Relaxed crystal structures

BaSnO3 (P63/mmc), relaxed in HSE06:
{"group": "P6_3/mmc", "cell": {"a": 5.896, "c": 14.557}, "sites": [["Ba", "2b", 0, 0, 0.25], ["Ba", "4f", "1/3", "2/3", 0.1013], ["Sn", "2a", 0, 0, 0], ["Sn", "4f", "1/3", "2/3", 0.8471], ["O", "6h", 0.5137, 0.0274, 0.25], ["O", "12k", 0.8364, 0.6728, 0.0816]]}

BaSnO3 (P63/mmc), relaxed in HSE06:
{"group": "P6_3/mmc", "cell": {"a": 5.901, "c": 9.973}, "sites": [["Ba", "2a", 0, 0, 0], ["Ba", "2c", "1/3", "2/3", 0.25], ["Sn", "4f", "1/3", "2/3", 0.6113], ["O", "6g", 0.5, 0, 0], ["O", "6h", 0.8196, 0.6392, 0.25]]}

BaThO3 (Pnma), relaxed in HSE06:
{"group": "Pbnm", "cell": {"a": 6.326, "b": 6.387, "c": 8.981}, "sites": [["Ba", "4c", -0.0097, 0.0307, 0.25], ["Th", "4b", 0, 0.5, 0], ["O", "4c", 0.0925, 0.4705, 0.25], ["O", "8d", 0.711, 0.289, 0.0499]]}

BaThO3 (R3c), relaxed in HSE06:
{"group": "R3c", "cell": {"a": 6.377, "c": 15.57}, "sites": [["Ba", "6a", 0, 0, 0.26], ["Th", "6a", 0, 0, 0.0005], ["O", "18b", 0.5898, 0.0107, 0.2443]]}
